Relaxed structures from a DFT study of these cases:
- an O vacancy with added N near the interface of amorphous Al2O3 on amorphous In3GaZn2O8
- an O vacancy near the interface of amorphous Al2O3 on amorphous In3GaZn2O8

They can include metastable forms and reference structures, such as a clean host or a free molecule. Learned potentials proposed many of the starting structures, and made any amorphous part.

A periodic cell (Al52Ga10In30NO157Zn20, charge +3, net moment 2 μB), relaxed in r2SCAN:
270
Lattice="11 0 0 0 11 0 0 0 26.1985" pbc="T T T"
O 0.393 10.136 0.186
O 7.548 9.409 0.265
In 8.358 3.506 0.362
In 2.562 3.728 0.526
Zn 6.872 0.153 0.727
Zn 3.586 0.413 0.715
O 5.624 7.113 0.66
Ga 5.776 5.226 1.033
O 6.041 3.189 1.111
In 3.54 7.468 1.093
In 9.411 9.134 1.099
O 9.28 5.184 1.156
O 1.381 7.784 1.195
O 3.881 5.196 1.421
In 0.168 6.048 1.368
Zn 0.05 2.557 1.552
O 3.331 9.737 1.668
O 3.364 2.065 1.914
O 9.205 2.305 1.855
Zn 1.413 9.813 1.878
O 1.124 4.037 2.251
O 5.877 0.046 2.438
O 0.88 0.918 2.486
O 9.408 7.562 2.569
O 8.911 10.516 2.596
In 5.5 2.068 2.687
O 6.534 5.521 2.788
Zn 8.474 5.772 2.831
O 4.091 7.405 3.16
Zn 3.998 4.771 3.296
Ga 10.42 0.175 3.377
Ga 2.362 1.634 3.441
In 4.265 9.603 3.528
O 0.739 6.55 3.578
O 0.415 9.547 3.637
Zn 8.937 2.648 3.715
Ga 10.498 7.882 3.978
O 7.222 1.89 4.055
O 4.755 3.271 4.139
In 7.278 10.696 4.139
O 9.547 4.453 4.162
In 0.732 4.508 4.286
In 6.005 6.969 4.28
Zn 2.528 7.053 4.297
O 3.242 0.274 4.368
O 6.041 9.026 4.37
O 2.845 5.21 4.747
O 10.031 1.237 4.795
O 1.672 2.618 4.847
O 7.98 6.74 5.092
O 2.974 8.65 5.316
Zn 1.269 9.459 5.441
O 8.586 9.862 5.586
In 5.98 2.538 5.672
O 10.675 8.068 5.811
O 6.086 0.437 5.96
In 8.788 5.022 6.002
Zn 4.047 0.418 6.122
O 5.151 6.67 6.219
Zn 1.252 1.616 6.426
O 0.703 4.903 6.403
In 2.744 4.14 6.532
In 9.623 0.255 6.613
O 4.072 2.354 6.61
O 7.066 3.978 6.644
In 8.536 8.09 6.676
O 9.357 2.986 6.85
O 0.741 10.715 6.872
Zn 0.373 6.646 7.044
In 4.004 8.146 7.141
N 10.381 2.399 7.227
Zn 5.803 5.313 7.39
O 9.371 6.298 7.576
O 4.213 10.214 7.633
O 1.748 7.84 7.845
O 1.863 2.677 7.92
In 6.416 10.745 7.938
O 7.064 8.696 8.005
O 8.4 0.651 8.233
O 4.046 4.688 8.174
Ga 0.866 9.467 8.308
O 5.934 1.748 8.743
In 3.901 2.509 8.732
In 7.656 2.897 8.81
O 10.103 9.196 8.81
O 6.752 4.908 9.099
O 4.399 7.966 9.244
Zn 8.622 5.622 9.293
In 0.337 3.091 9.356
O 9.389 3.843 9.587
Zn 2.237 7.487 9.812
O 10.943 1.117 9.906
O 1.81 9.616 9.869
In 3.953 10.029 9.866
O 3.346 1 10.026
In 6.55 8.193 10.009
In 9.201 0.077 10.149
O 6.097 10.291 10.106
In 4.782 5.197 10.171
O 1.909 3.78 10.449
O 8.481 7.219 10.395
Ga 10.129 8.083 10.365
Zn 1.55 0.43 10.65
O 0.469 6.875 10.554
O 4.638 3.2 10.708
Zn 5.903 1.491 10.83
O 7.925 1.677 10.788
O 3.164 6.35 11.079
O 5.98 6.518 11.237
O 9.811 9.553 11.512
Ga 3.057 2.777 11.664
In 1.404 5.332 11.869
O 3.703 9.546 12.008
In 8.98 2.878 12.114
Zn 7.844 6.423 12.164
O 2.023 1.354 12.268
O 10.748 3.91 12.332
In 4.474 7.502 12.349
O 5.244 1.268 12.648
O 7.82 4.569 12.567
O 6.241 8.662 12.612
O 2.92 4.14 12.879
Zn 5.431 10.387 12.854
O 9.975 1.298 13.242
Ga 9.882 9.012 13.301
O 8.662 7.61 13.472
Ga 0.788 1.439 13.591
In 2.411 9.462 13.647
O 0.581 8.391 13.686
O 0.789 5.685 13.916
O 3.351 7.525 14.011
Al 10.875 4.222 14.067
Ga 5.861 2.063 14.168
O 7.716 2.42 14.265
O 5.651 3.898 14.274
Al 7.46 4.269 14.277
Zn 3.826 4.514 14.432
In 7.097 8.538 14.572
O 1.294 10.971 14.56
O 0.861 2.905 14.69
O 6.306 10.489 14.663
O 9.378 9.943 14.827
O 9.355 4.529 14.909
Al 0.696 7.093 14.901
In 9.098 1.075 15.214
O 7.229 5.752 15.333
O 3.025 9.401 15.702
O 10.162 7.262 15.82
O 5.232 1.609 15.897
O 4.021 5.799 15.934
Al 8.934 5.972 15.914
Al 3.597 7.654 15.865
O 5.587 7.721 15.93
O 1.866 6.874 16.167
Al 6.096 0.089 16.29
O 2.971 3.548 16.252
Al 9.738 8.964 16.311
Al 1.79 10.543 16.27
Al 5.742 5.895 16.409
Al 1.176 2.664 16.456
O 8.045 8.506 16.61
O 10.336 2.091 16.653
Al 2.327 5.208 16.697
O 7.778 0.435 16.777
O 2.004 1.173 16.864
Al 4.515 2.901 16.936
O 0.255 9.732 16.932
O 0.603 4.319 17.039
O 5.717 4.207 17.218
Al 9.751 3.582 17.446
O 5.458 9.877 17.395
O 8.858 5.155 17.476
Al 6.513 8.316 17.486
O 8.012 2.892 17.845
O 3.805 7.785 17.844
O 6.603 6.446 17.963
Al 7.248 4.472 18.11
O 2.556 10.286 18.2
Al 7.888 1.235 18.354
O 4.176 2.044 18.421
O 2.51 5.328 18.441
Al 4.054 9.434 18.353
Al 2.508 1.159 18.695
Al 0.799 9.635 18.672
O 1.391 2.59 18.827
Al 2.683 6.986 18.945
Al 1.09 4.389 19.101
O 6.445 0.618 19.184
O 10.154 3.511 19.235
O 1.299 8.018 19.164
O 6.81 8.592 19.242
O 10.124 9.108 19.284
O 9.301 0.899 19.373
O 0.011 5.759 19.501
O 0.757 0.218 19.574
Al 10.859 1.868 19.567
Al 7.2 6.863 19.681
Al 5.035 1.569 19.932
O 7.487 4.77 19.867
Al 10.645 7.461 19.932
Al 9.405 5.068 20.033
O 8.901 6.841 20.065
O 4.511 9.397 20.144
Al 6.365 10.027 20.305
Al 9.46 10.371 20.279
O 3.336 0.903 20.384
O 3.429 6.814 20.525
O 5.882 2.875 20.913
O 1.853 4.326 20.877
O 5.921 6.437 20.86
O 7.955 10.232 21.1
O 0.417 1.919 21.301
Al 6.108 4.686 21.277
Al 4.809 7.804 21.276
O 5.541 0.398 21.414
Al 0.928 0.203 21.462
Al 3.769 10.513 21.488
Al 2.951 5.519 21.61
O 0.147 7.447 21.645
O 2.063 9.849 21.57
O 9.757 4.702 21.744
O 10.394 10.414 21.759
O 6.151 8.802 21.974
Al 1.402 3.104 22.064
Al 6.439 1.745 22.222
O 4.37 4.606 22.186
Al 1.704 8.166 22.398
Al 0.164 5.778 22.547
O 3.628 8.285 22.587
O 8.133 2.155 22.694
Al 7.577 9.502 22.657
O 7.153 4.792 22.794
O 1.935 6.333 22.787
Al 8.709 3.887 22.91
O 2.795 2.408 22.961
O 0.704 4.074 23.291
O 3.945 10.904 23.327
O 0.99 0.428 23.469
Al 4.15 3.418 23.482
O 9.009 8.861 23.493
Al 10.473 9.993 23.451
O 5.6 2.39 23.662
O 7.044 10.962 23.658
Al 2.629 0.893 23.878
O 0.752 8.798 23.89
O 10.199 5.97 24.023
O 5.037 6.416 24.132
Al 8.345 1.197 24.221
Al 6.58 5.713 24.214
Al 4.128 7.86 24.201
Al 5.378 10.733 24.348
Al 9.328 7.378 24.48
O 9.796 0.283 24.586
O 9.267 3.575 24.578
O 7.612 7.049 24.831
O 5.365 9.043 24.843
Al 10.969 4.148 24.862
Al 0.473 0.738 25.338
O 4.047 3.412 25.268
O 2.822 8.028 25.363
Al 5.729 2.61 25.549
O 2.305 0.847 25.573
O 6.618 4.562 25.56
Al 1.039 8.443 25.645
O 7.485 1.752 25.669
O 5.197 0.754 25.811
O 0.321 2.487 25.804
Al 6.557 8.133 25.796
O 1.081 5.036 25.946
O 10.266 7.81 25.922

A periodic cell (Al52Ga10In30NO157Zn20, charge +3, net moment 2 μB), relaxed in r2SCAN:
270
Lattice="11 0 0 0 11 0 0 0 26.1985" pbc="T T T"
O 0.394 10.135 0.187
O 7.548 9.405 0.264
In 8.358 3.506 0.363
In 2.561 3.722 0.524
Zn 6.874 0.149 0.725
Zn 3.585 0.405 0.711
O 5.622 7.109 0.662
Ga 5.773 5.222 1.035
O 6.038 3.187 1.108
In 3.537 7.463 1.096
In 9.41 9.132 1.1
O 9.277 5.185 1.161
O 1.378 7.782 1.198
O 3.877 5.191 1.422
In 0.167 6.045 1.374
Zn 0.049 2.559 1.556
O 3.326 9.733 1.668
O 3.356 2.058 1.904
O 9.204 2.307 1.856
Zn 1.41 9.816 1.882
O 1.127 4.034 2.258
O 5.872 0.037 2.433
O 0.877 0.92 2.49
O 9.404 7.563 2.572
O 8.907 10.521 2.59
In 5.492 2.058 2.676
O 6.528 5.513 2.793
Zn 8.47 5.771 2.839
O 4.087 7.401 3.163
Zn 3.987 4.761 3.296
Ga 10.414 0.183 3.376
Ga 2.363 1.642 3.442
In 4.261 9.598 3.527
O 0.735 6.549 3.584
O 0.408 9.552 3.638
Zn 8.922 2.653 3.714
O 7.207 1.891 4.046
Ga 10.496 7.884 3.979
O 4.714 3.239 4.129
In 7.274 10.695 4.133
O 9.546 4.453 4.157
In 0.728 4.504 4.293
Zn 2.526 7.05 4.303
In 6.002 6.964 4.282
O 3.236 0.272 4.367
O 6.038 9.022 4.369
O 10.015 1.242 4.795
O 2.845 5.207 4.754
O 1.659 2.609 4.856
O 7.979 6.725 5.092
O 2.969 8.654 5.317
Zn 1.262 9.458 5.44
O 8.58 9.856 5.576
In 5.958 2.537 5.662
O 10.673 8.078 5.813
O 6.084 0.436 5.956
In 8.788 5.003 6.01
Zn 4.055 0.404 6.115
O 5.143 6.681 6.221
Zn 1.351 1.58 6.441
O 0.702 4.916 6.406
In 2.731 4.151 6.547
In 9.623 0.256 6.597
O 4.049 2.343 6.612
O 7.023 4.001 6.602
In 8.524 8.085 6.666
N 9.365 2.985 6.914
O 0.737 10.727 6.875
Zn 0.364 6.657 7.048
In 4 8.152 7.144
O 10.396 2.383 7.257
Zn 5.795 5.32 7.386
O 9.367 6.306 7.574
O 4.214 10.218 7.636
O 1.749 7.846 7.846
O 1.849 2.684 7.931
In 6.423 10.748 7.935
O 7.063 8.696 8.006
O 8.414 0.631 8.225
O 4.046 4.688 8.178
Ga 0.87 9.473 8.313
O 5.945 1.753 8.729
In 3.906 2.512 8.733
In 7.674 2.896 8.794
O 10.111 9.199 8.821
O 6.765 4.902 9.086
O 4.4 7.973 9.248
Zn 8.627 5.625 9.291
In 0.35 3.102 9.389
O 9.405 3.849 9.605
Zn 2.25 7.49 9.814
O 10.951 1.121 9.897
O 1.818 9.622 9.87
In 3.96 10.034 9.87
O 3.352 1.007 10.029
In 6.559 8.2 10.013
In 9.215 0.069 10.142
O 6.103 10.299 10.104
In 4.798 5.192 10.173
O 8.491 7.221 10.397
Ga 10.142 8.08 10.371
O 1.941 3.783 10.452
O 0.485 6.874 10.557
Zn 1.554 0.433 10.652
O 4.66 3.196 10.707
Zn 5.921 1.492 10.824
O 7.939 1.675 10.775
O 3.18 6.349 11.08
O 5.993 6.518 11.232
O 9.824 9.553 11.516
Ga 3.081 2.768 11.67
In 1.427 5.331 11.874
O 3.71 9.546 12.01
In 8.992 2.881 12.101
Zn 7.855 6.422 12.161
O 2.031 1.353 12.27
O 10.764 3.908 12.324
In 4.486 7.503 12.348
O 5.25 1.272 12.643
O 7.831 4.566 12.562
O 6.252 8.666 12.602
O 2.937 4.133 12.883
Zn 5.436 10.39 12.851
O 9.982 1.302 13.239
Ga 9.89 9.011 13.302
O 8.668 7.609 13.472
Ga 0.795 1.437 13.592
In 2.418 9.46 13.647
O 0.588 8.387 13.687
O 0.8 5.682 13.916
O 3.362 7.523 14.01
Al 10.883 4.219 14.061
Ga 5.867 2.065 14.165
O 7.722 2.418 14.264
O 5.66 3.9 14.27
Al 7.469 4.268 14.273
Zn 3.836 4.515 14.436
In 7.103 8.537 14.569
O 1.298 10.968 14.56
O 0.868 2.904 14.688
O 6.309 10.486 14.66
O 9.385 9.944 14.826
O 9.363 4.53 14.901
Al 0.702 7.09 14.902
In 9.103 1.076 15.211
O 7.236 5.751 15.33
O 3.03 9.399 15.702
O 10.168 7.261 15.819
O 5.237 1.608 15.894
O 4.028 5.798 15.936
Al 8.941 5.969 15.91
Al 3.604 7.653 15.865
O 5.593 7.72 15.928
O 1.873 6.872 16.166
Al 6.1 0.088 16.287
O 2.977 3.547 16.252
Al 9.743 8.963 16.311
Al 1.795 10.541 16.271
Al 5.75 5.893 16.407
Al 1.181 2.663 16.455
O 8.05 8.506 16.608
O 10.342 2.09 16.651
Al 2.333 5.207 16.699
O 7.782 0.435 16.774
O 2.009 1.171 16.863
Al 4.521 2.9 16.935
O 0.26 9.73 16.932
O 0.609 4.317 17.04
O 5.724 4.205 17.215
Al 9.756 3.579 17.448
O 5.463 9.876 17.393
O 8.863 5.152 17.472
Al 6.519 8.315 17.484
O 8.017 2.889 17.846
O 3.811 7.784 17.844
O 6.609 6.445 17.96
Al 7.254 4.47 18.109
O 2.56 10.284 18.199
Al 7.892 1.232 18.352
O 4.181 2.043 18.419
O 2.514 5.327 18.442
Al 4.059 9.432 18.352
Al 2.513 1.158 18.694
Al 0.804 9.633 18.672
O 1.395 2.588 18.828
Al 2.688 6.985 18.945
Al 1.093 4.387 19.101
O 6.449 0.616 19.183
O 10.159 3.509 19.236
O 1.304 8.016 19.164
O 6.814 8.59 19.241
O 10.128 9.106 19.284
O 9.305 0.895 19.372
O 0.014 5.757 19.5
O 0.761 0.216 19.574
Al 10.864 1.865 19.567
Al 7.204 6.861 19.68
Al 5.04 1.567 19.93
O 7.492 4.769 19.865
Al 10.649 7.459 19.932
Al 9.409 5.066 20.034
O 8.905 6.84 20.066
O 4.515 9.396 20.143
Al 6.368 10.025 20.304
Al 9.463 10.368 20.278
O 3.341 0.901 20.382
O 3.432 6.813 20.526
O 5.886 2.874 20.912
O 1.854 4.325 20.878
O 5.925 6.435 20.858
O 7.959 10.23 21.099
O 0.419 1.917 21.301
Al 6.111 4.684 21.276
Al 4.811 7.802 21.277
O 5.545 0.397 21.413
Al 0.93 0.2 21.462
Al 3.772 10.512 21.486
Al 2.954 5.518 21.61
O 0.151 7.445 21.645
O 2.066 9.848 21.57
O 9.76 4.699 21.745
O 10.396 10.41 21.759
O 6.154 8.8 21.974
Al 1.403 3.103 22.065
Al 6.442 1.744 22.222
O 4.372 4.605 22.185
Al 1.707 8.165 22.399
Al 0.167 5.777 22.549
O 3.631 8.282 22.588
O 8.135 2.153 22.695
Al 7.579 9.5 22.656
O 7.155 4.791 22.794
O 1.938 6.331 22.788
Al 8.711 3.885 22.911
O 2.796 2.406 22.959
O 0.707 4.072 23.293
O 3.948 10.902 23.325
O 0.991 0.426 23.467
Al 4.151 3.416 23.48
O 9.011 8.859 23.493
Al 10.476 9.991 23.451
O 5.602 2.389 23.66
O 7.046 10.958 23.659
Al 2.63 0.89 23.875
O 0.754 8.797 23.892
O 10.201 5.969 24.023
O 5.038 6.413 24.133
Al 8.346 1.194 24.222
Al 6.581 5.711 24.214
Al 4.127 7.856 24.203
Al 5.379 10.729 24.347
Al 9.328 7.377 24.481
O 9.798 0.281 24.587
O 9.269 3.574 24.579
O 7.612 7.047 24.831
O 5.364 9.04 24.845
Al 10.971 4.147 24.864
Al 0.475 0.736 25.339
O 4.047 3.41 25.265
O 2.822 8.024 25.365
Al 5.73 2.608 25.547
O 2.307 0.843 25.57
O 6.619 4.56 25.56
Al 1.038 8.441 25.647
O 7.486 1.751 25.67
O 5.198 0.752 25.809
O 0.324 2.486 25.807
Al 6.556 8.129 25.797
O 10.265 7.809 25.923
O 1.079 5.034 25.951

A periodic cell (Al52Ga10In30NO157Zn20, charge +3, net moment 2 μB), relaxed in r2SCAN:
270
Lattice="11 0 0 0 11 0 0 0 26.1985" pbc="T T T"
O 0.388 10.149 0.188
O 7.568 9.427 0.258
In 8.345 3.54 0.362
In 2.561 3.75 0.512
Zn 6.884 0.17 0.699
Zn 3.584 0.404 0.696
O 5.624 7.135 0.65
Ga 5.774 5.249 1.018
O 6.045 3.208 1.086
In 3.536 7.49 1.094
In 9.431 9.172 1.101
O 9.255 5.206 1.204
O 1.376 7.801 1.191
O 3.878 5.22 1.394
In 0.152 6.065 1.36
Zn 0.06 2.569 1.545
O 3.332 9.745 1.668
O 9.211 2.321 1.821
O 3.36 2.071 1.86
Zn 1.417 9.843 1.885
O 1.128 4.052 2.242
O 5.883 0.032 2.405
O 0.888 0.948 2.491
In 5.492 2.051 2.626
O 9.406 7.602 2.57
O 8.942 10.556 2.61
O 6.508 5.518 2.784
Zn 8.454 5.822 2.879
O 4.082 7.424 3.16
Zn 4.009 4.792 3.269
Ga 10.44 0.218 3.415
Ga 2.392 1.673 3.414
In 4.262 9.613 3.539
O 0.746 6.564 3.562
O 0.433 9.586 3.645
Zn 8.928 2.686 3.666
O 7.229 1.892 4
Ga 10.529 7.914 3.952
O 4.698 3.231 4.068
In 7.278 10.692 4.099
O 9.559 4.444 4.205
In 0.743 4.529 4.279
In 5.976 6.961 4.285
Zn 2.525 7.075 4.306
O 3.251 0.304 4.351
O 6.052 9.019 4.363
O 2.876 5.235 4.732
O 10.106 1.358 4.814
O 1.712 2.658 4.829
O 7.966 6.698 5.064
O 2.959 8.679 5.326
Zn 1.24 9.476 5.482
In 5.954 2.525 5.575
O 8.61 9.957 5.576
O 10.674 8.094 5.787
O 6.068 0.427 5.914
In 8.807 5 6.039
Zn 4.036 0.436 6.116
O 5.146 6.673 6.241
Zn 1.282 1.589 6.339
O 0.738 4.934 6.39
In 2.768 4.144 6.506
In 9.579 0.431 6.598
O 4.112 2.384 6.593
O 7.069 3.904 6.602
In 8.518 8.142 6.578
O 0.674 10.774 6.894
Zn 0.375 6.673 7.03
In 3.969 8.148 7.16
Zn 5.807 5.282 7.359
O 10.294 2.506 7.505
O 9.358 6.401 7.524
O 4.191 10.234 7.639
O 1.911 2.606 7.844
N 9.492 3.485 7.792
O 1.723 7.88 7.852
In 6.394 10.692 7.88
O 7.073 8.68 7.993
O 8.329 0.698 8.207
O 4.085 4.663 8.19
Ga 0.837 9.51 8.33
In 3.895 2.485 8.728
In 7.477 2.833 8.696
O 5.835 1.623 8.753
O 10.09 9.229 8.878
O 9.846 4.066 9.013
O 6.838 4.841 9.075
Zn 8.552 5.762 9.17
O 4.393 8.009 9.27
In 0.589 2.867 9.425
Zn 2.235 7.503 9.824
O 1.82 9.6 9.885
In 3.961 10.077 9.871
O 10.944 1.032 10.029
In 6.555 8.215 10.021
In 9.157 0.034 10.105
O 3.27 1.04 10.089
O 6.125 10.308 10.131
In 4.772 5.167 10.187
O 8.496 7.214 10.421
Ga 10.153 8.08 10.409
O 2.059 3.742 10.459
O 0.487 6.859 10.585
O 7.991 1.829 10.672
O 4.733 3.167 10.706
Zn 1.532 0.292 10.817
Zn 5.964 1.465 10.835
O 3.172 6.335 11.078
O 5.992 6.497 11.207
O 9.816 9.551 11.55
Ga 3.166 2.675 11.684
In 1.447 5.279 11.857
O 3.699 9.555 12.021
Zn 7.846 6.395 12.163
O 2.043 1.321 12.339
In 8.933 2.774 12.274
O 10.726 3.848 12.289
In 4.477 7.497 12.328
O 5.253 1.262 12.645
O 7.816 4.538 12.574
O 6.242 8.643 12.615
O 2.96 4.072 12.877
Zn 5.421 10.368 12.863
O 9.987 1.238 13.31
Ga 9.88 8.985 13.32
O 8.658 7.576 13.489
Ga 0.804 1.412 13.648
O 0.584 8.365 13.694
In 2.413 9.435 13.666
O 0.791 5.653 13.88
Al 10.87 4.197 14.033
O 3.369 7.505 14.006
Ga 5.857 2.038 14.184
O 7.726 2.389 14.258
O 5.656 3.87 14.296
Al 7.448 4.263 14.286
Zn 3.829 4.499 14.436
In 7.098 8.519 14.578
O 1.284 10.93 14.594
O 0.851 2.901 14.706
O 6.308 10.479 14.666
O 9.354 4.511 14.888
Al 0.699 7.054 14.884
O 9.374 9.905 14.852
In 9.111 1.029 15.267
O 7.226 5.733 15.341
O 3.038 9.378 15.713
O 10.175 7.227 15.819
O 5.232 1.591 15.909
O 4.027 5.777 15.936
Al 8.936 5.952 15.905
Al 3.604 7.631 15.863
O 5.591 7.702 15.936
O 1.871 6.846 16.148
Al 6.091 0.068 16.299
O 2.968 3.531 16.263
Al 9.749 8.922 16.326
Al 1.8 10.514 16.295
Al 5.742 5.878 16.42
Al 1.179 2.654 16.48
O 8.054 8.468 16.62
O 10.342 2.074 16.677
Al 2.327 5.191 16.703
O 7.771 0.414 16.794
O 2.006 1.154 16.868
Al 4.512 2.887 16.948
O 0.259 9.703 16.945
O 0.599 4.312 17.047
O 5.715 4.19 17.227
O 5.46 9.854 17.398
Al 9.754 3.572 17.455
O 8.855 5.139 17.468
Al 6.519 8.295 17.492
O 8.011 2.877 17.844
O 3.804 7.763 17.845
O 6.602 6.428 17.971
Al 7.249 4.459 18.115
O 2.557 10.266 18.201
Al 7.88 1.225 18.367
O 4.17 2.029 18.429
O 2.51 5.317 18.444
Al 4.055 9.411 18.354
Al 2.502 1.142 18.703
Al 0.8 9.62 18.684
O 1.388 2.583 18.816
Al 2.685 6.972 18.953
Al 1.088 4.382 19.105
O 6.436 0.605 19.184
O 10.151 3.502 19.24
O 1.3 8.003 19.17
O 6.812 8.579 19.245
O 10.125 9.098 19.291
O 9.3 0.888 19.373
O 0.009 5.75 19.501
O 0.762 0.215 19.565
Al 10.856 1.859 19.561
Al 7.201 6.851 19.687
Al 5.028 1.554 19.941
O 7.491 4.758 19.869
Al 10.644 7.45 19.937
Al 9.405 5.059 20.038
O 8.901 6.831 20.066
O 4.511 9.382 20.142
Al 6.36 10.013 20.307
Al 9.455 10.361 20.28
O 3.329 0.886 20.39
O 3.432 6.806 20.531
O 5.884 2.862 20.912
O 1.852 4.321 20.874
O 5.922 6.426 20.861
O 7.95 10.23 21.098
O 0.416 1.917 21.291
Al 6.106 4.674 21.277
Al 4.811 7.792 21.284
O 5.538 0.386 21.413
Al 0.928 0.202 21.459
Al 3.762 10.489 21.49
Al 2.949 5.513 21.614
O 0.142 7.443 21.648
O 2.051 9.838 21.56
O 9.761 4.699 21.745
O 10.391 10.415 21.754
O 6.155 8.795 21.974
Al 1.395 3.102 22.062
Al 6.447 1.73 22.221
O 4.369 4.599 22.179
Al 1.699 8.166 22.399
Al 0.16 5.78 22.553
O 3.627 8.3 22.581
O 8.137 2.164 22.687
Al 7.575 9.506 22.659
O 7.153 4.797 22.791
O 1.934 6.334 22.787
Al 8.707 3.895 22.913
O 2.791 2.405 22.952
O 0.704 4.077 23.289
O 3.942 10.901 23.32
Al 10.473 10 23.448
O 0.987 0.43 23.451
Al 4.149 3.411 23.471
O 9.009 8.872 23.492
O 7.046 10.98 23.644
O 5.599 2.386 23.651
Al 2.625 0.889 23.866
O 0.749 8.804 23.89
O 10.182 5.973 24.018
O 5.034 6.434 24.101
Al 8.354 1.218 24.218
Al 6.577 5.735 24.2
Al 4.132 7.88 24.199
Al 5.379 10.749 24.338
Al 9.328 7.389 24.481
O 9.799 0.294 24.582
O 9.268 3.57 24.579
O 7.609 7.067 24.822
O 5.376 9.059 24.836
Al 10.973 4.136 24.861
Al 0.475 0.742 25.335
O 4.046 3.421 25.252
O 2.825 8.047 25.358
Al 5.728 2.621 25.534
O 6.617 4.586 25.544
O 2.303 0.828 25.556
Al 1.039 8.454 25.646
O 7.484 1.768 25.66
O 5.197 0.767 25.799
O 0.341 2.492 25.793
Al 6.568 8.154 25.797
O 1.065 5.048 25.939
O 10.265 7.82 25.922
